Relaxed structures from a DFT study of the aqueous equilibrium [WO2(OH)2(H2O)2] + C2H6O2 ⇌ [WO2(C2H5O2)(OH)(H2O)] + 2 H2O; ligand, in any protonation state: ethylene glycol

They can include metastable forms and fragments. Learned potentials proposed many of the starting structures.

A dissolved species (2 C, 8 H, 6 O and 1 W atoms, singlet), relaxed in B3LYP-D4 in a continuum of water:
17
pbc="F F F"
W 0.99 -1.188 0.208
O 0.546 0.261 1.413
C -0.773 0.759 1.587
C -1.392 0.949 0.216
O -1.063 -0.264 -0.496
H -1.36 0.031 2.176
H -0.74 1.713 2.134
H -2.483 1.07 0.273
H -0.945 1.806 -0.31
O 1.709 0.697 -1.068
O 0.946 -1.847 -1.611
O 0.146 -2.479 1.01
O 2.664 -1.417 0.62
H 1.413 1.557 -0.727
H 1.428 0.671 -1.997
H -1.191 -0.153 -1.452
H 0.106 -2.166 -1.976

A dissolved species (2 C, 8 H, 6 O and 1 W atoms, singlet), relaxed in B3LYP-D4 in a continuum of water:
17
pbc="F F F"
W 0.766 0.84 -0.579
O -0.689 -0.329 -1.159
C -0.643 -1.719 -0.872
C 0.182 -1.853 0.411
O 1.157 -0.825 0.34
H -0.153 -2.244 -1.712
H -1.662 -2.117 -0.747
H -0.448 -1.701 1.304
H 0.676 -2.834 0.487
O -0.315 2.295 -1.191
O 1.878 0.788 -1.895
O 1.886 1.767 0.674
O -0.706 1.073 1.337
H -1.212 2.437 -0.847
H 1.724 1.726 1.63
H -0.847 1.985 1.637
H -1.594 0.712 1.181

A dissolved species (2 C, 8 H, 6 O and 1 W atoms, singlet), relaxed in B3LYP-D4 in a continuum of water:
17
pbc="F F F"
W 1.24 0.258 -1.847
O -0.194 -1.755 1.093
C -0.917 -0.664 1.677
C -0.264 0.644 1.294
O -0.336 0.916 -0.117
H -1.966 -0.679 1.335
H -0.907 -0.75 2.777
H 0.805 0.638 1.545
H -0.754 1.462 1.845
O 0.235 1.691 -2.627
O 2.393 0.763 -0.652
O 0.476 -1.413 -1.433
O 2.173 -0.173 -3.244
H -0.654 -2.587 1.285
H -1.265 0.938 -0.403
H -0.237 2.301 -2.037
H 0.174 -1.589 -0.491

A dissolved species (2 C, 6 H, 5 O and 1 W atoms, singlet), relaxed in B3LYP-D4 in a continuum of water:
14
pbc="F F F"
W 1.343 0.49 0.891
O 0.493 -1.205 0.665
C -0.345 -1.602 -0.42
C -1.267 -0.445 -0.742
O -0.396 0.702 -0.747
H 0.291 -1.849 -1.287
H -0.915 -2.494 -0.125
H -1.744 -0.569 -1.726
H -2.035 -0.316 0.036
O 2.281 0.11 2.299
O 2.48 0.767 -0.387
O 0.571 2.131 1.483
H -0.906 1.526 -0.807
H 0.149 2.752 0.867

A dissolved species with 12 outer waters (2 C, 32 H, 18 O and 1 W atoms, singlet), relaxed in B3LYP-D4 in a continuum of water:
53
pbc="F F F"
W 1.987 0.351 0.903
O 1.807 1.967 2.01
C 0.562 2.316 2.604
C -0.501 2.238 1.527
O -0.244 0.999 0.836
H 0.338 1.607 3.42
H 0.623 3.333 3.022
H -1.515 2.227 1.951
H -0.405 3.068 0.811
O 1.981 1.918 -0.845
O 1.397 -0.709 -0.594
O 1.679 -0.818 2.147
O 3.726 0.388 0.731
H 2.261 2.813 -0.519
H 1.116 2.036 -1.267
H -0.662 1.027 -0.082
H 0.755 -1.454 -0.385
O -1.908 -3.052 -2.115
H -1.373 -2.843 -2.927
H -2.311 -3.92 -2.272
O -0.28 -2.647 0.044
H -0.89 -2.851 -0.706
H -0.828 -2.219 0.748
O -1.292 -0.779 4.676
H -1.749 0.055 4.861
H -1.423 -0.924 3.708
O -0.353 -2.295 -4.196
H 0.004 -1.441 -3.85
H -0.859 -2.056 -4.987
O -4.164 -1.008 1.048
H -4.628 -0.194 1.297
H -3.947 -0.9 0.083
O -3.422 -0.786 -1.551
H -2.727 -0.091 -1.564
H -2.942 -1.619 -1.767
O 2.844 4.059 0.549
H 2.544 3.449 1.262
H 2.254 4.826 0.61
O 0.571 0.009 -3.031
H 1.009 -0.247 -2.175
H 1.212 0.559 -3.506
O -1.597 -1.182 1.955
H -1.15 -0.382 1.605
H -2.545 -1.089 1.683
O 5.321 1.852 -1.029
H 4.748 1.345 -0.414
H 4.698 2.361 -1.568
O 1.711 -4.347 0.905
H 0.957 -3.785 0.61
H 1.299 -5.157 1.237
O -1.368 1.129 -1.525
H -0.702 0.83 -2.199
H -1.616 2.033 -1.771

A dissolved species with 12 outer waters (2 C, 32 H, 18 O and 1 W atoms, singlet), relaxed in B3LYP-D4 in a continuum of water:
53
pbc="F F F"
W -0.135 0.451 1.496
O -1.054 1.76 2.597
C -2.451 1.995 2.512
C -2.83 2.021 1.043
O -2.125 0.918 0.455
H -2.985 1.178 3.032
H -2.702 2.948 3.002
H -3.915 1.9 0.902
H -2.5 2.957 0.565
O 0.333 2.306 0.273
O 0.211 -0.32 -0.207
O -0.817 -0.996 2.228
O 1.466 0.583 2.209
H 0.888 3.029 0.675
H 0.591 2.193 -0.676
H -2.07 1.03 -0.551
H -0.351 -1.079 -0.524
O -1.32 -2.353 -1.046
H -2.092 -2.314 -0.433
H -1.581 -2.002 -1.927
O -3.046 -2.202 1.075
H -3.738 -1.528 0.99
H -2.32 -1.751 1.564
O 2.587 -2.227 -1.499
H 2.814 -1.865 -0.61
H 1.964 -2.959 -1.295
O -1.975 1.318 -2.119
H -1.921 0.469 -2.614
H -1.079 1.701 -2.244
O 0.677 -4.087 -0.657
H 0.508 -4.996 -0.947
H -0.14 -3.567 -0.872
O 3.077 2.558 3.176
H 2.565 1.777 2.856
H 4 2.362 2.954
O 0.742 1.958 -2.371
H 1.042 1.071 -2.695
H 1.166 2.618 -2.94
O -1.391 -1.058 -3.434
H -1.664 -1.332 -4.321
H -0.408 -0.941 -3.466
O 1.034 -3.221 1.975
H 0.859 -3.611 1.089
H 0.354 -2.525 2.083
O 3.113 -1.53 1.173
H 2.457 -2.19 1.505
H 2.717 -0.683 1.459
O 1.771 4.228 1.456
H 2.337 3.71 2.083
H 2.391 4.675 0.859
O 1.318 -0.578 -3.227
H 1.84 -0.63 -4.042
H 1.788 -1.164 -2.57

A dissolved species with 12 outer waters (2 C, 32 H, 18 O and 1 W atoms, singlet), relaxed in B3LYP-D4 in a continuum of water:
53
pbc="F F F"
W 0.01 0.612 -1.337
O -1.262 -0.703 -2.078
C -1.163 -2.052 -1.634
C -0.86 -1.971 -0.146
O 0.024 -0.864 0.011
H -0.342 -2.552 -2.178
H -2.106 -2.584 -1.834
H -1.778 -1.787 0.432
H -0.378 -2.886 0.23
O -0.73 1.876 -2.505
O 1.431 0.201 -2.22
O 0.899 1.71 -0.042
O -1.816 1.329 -0.035
H -1.704 2.139 -2.556
H 0.504 1.984 0.828
H -1.55 1.739 0.815
H -2.579 0.735 0.185
O 2.516 -1.813 0.655
H 3.227 -1.236 0.281
H 1.663 -1.397 0.387
O -2.763 -1.388 2.868
H -3.15 -1.127 3.717
H -1.827 -1.068 2.9
O -3.936 -0.123 -2.139
H -2.975 -0.338 -2.201
H -4.116 -0.219 -1.183
O 2.182 -1.66 3.368
H 2.854 -1.075 3.749
H 2.409 -1.721 2.404
O -0.455 2.189 2.211
H -0.32 1.306 2.643
H -0.32 2.875 2.882
O 3.477 2.265 -0.631
H 2.542 2.125 -0.335
H 3.841 2.941 -0.04
O -3.289 2.454 -2.734
H -3.66 1.566 -2.485
H -3.588 3.058 -2.038
O 4.517 -0.269 -0.404
H 4.206 0.668 -0.463
H 5.29 -0.242 0.179
O -3.947 -0.166 0.734
H -4.616 0.434 1.097
H -3.564 -0.637 1.52
O 3.131 3.027 -3.295
H 3.547 3.895 -3.407
H 3.284 2.799 -2.35
O -0.193 -0.418 2.713
H 0.618 -0.833 3.095
H -0.074 -0.526 1.739
O 2.388 -4.134 -0.844
H 2.445 -3.321 -0.287
H 2.055 -4.818 -0.244

A dissolved species with 12 outer waters (2 C, 32 H, 18 O and 1 W atoms, singlet), relaxed in B3LYP-D4 in a continuum of water:
53
pbc="F F F"
W 1.492 -0.927 -1.055
O -0.053 -1.684 -2.026
C -0.257 -3.092 -2.03
C 0.36 -3.606 -0.728
O 1.499 -2.792 -0.504
H 0.253 -3.526 -2.908
H -1.333 -3.319 -2.091
H -0.345 -3.493 0.112
H 0.661 -4.663 -0.801
O 0.801 0.794 -1.465
O 2.734 -0.944 -2.266
O 2.627 -0.462 0.426
O -0.07 -0.786 0.63
H 0.192 1.342 -0.896
H 2.246 -0.288 1.319
H 0.218 -0.159 1.344
H -1.016 -0.574 0.383
O -0.407 -0.461 4.508
H -0.703 -1.208 3.927
H -1.21 0.047 4.698
O -2.922 2.121 1.198
H -2.819 2.057 2.159
H -2.031 2.376 0.857
O 1.663 3.071 1.483
H 2.44 2.829 0.91
H 1.865 3.937 1.867
O 1.209 0.547 2.543
H 1.286 1.517 2.419
H 0.671 0.353 3.348
O 3.641 1.77 -2.825
H 3.346 0.84 -2.749
H 2.901 2.222 -3.257
O -2.617 -0.333 0.017
H -2.833 0.538 0.431
H -2.61 -0.192 -0.962
O -0.521 2.602 -0.02
H 0.247 2.87 0.551
H -0.647 3.337 -0.641
O -2.244 -0.229 -2.695
H -1.848 0.577 -3.087
H -1.453 -0.792 -2.513
O -3.465 -2.471 1.514
H -4.233 -2.191 2.033
H -3.253 -1.702 0.931
O -0.969 -2.501 2.746
H -0.508 -2.084 1.99
H -1.903 -2.541 2.432
O 3.714 2.101 -0.016
H 3.679 2.151 -0.997
H 3.458 1.171 0.165
O -0.463 1.733 -3.767
H -0.58 2.684 -3.619
H 0.11 1.434 -3.027
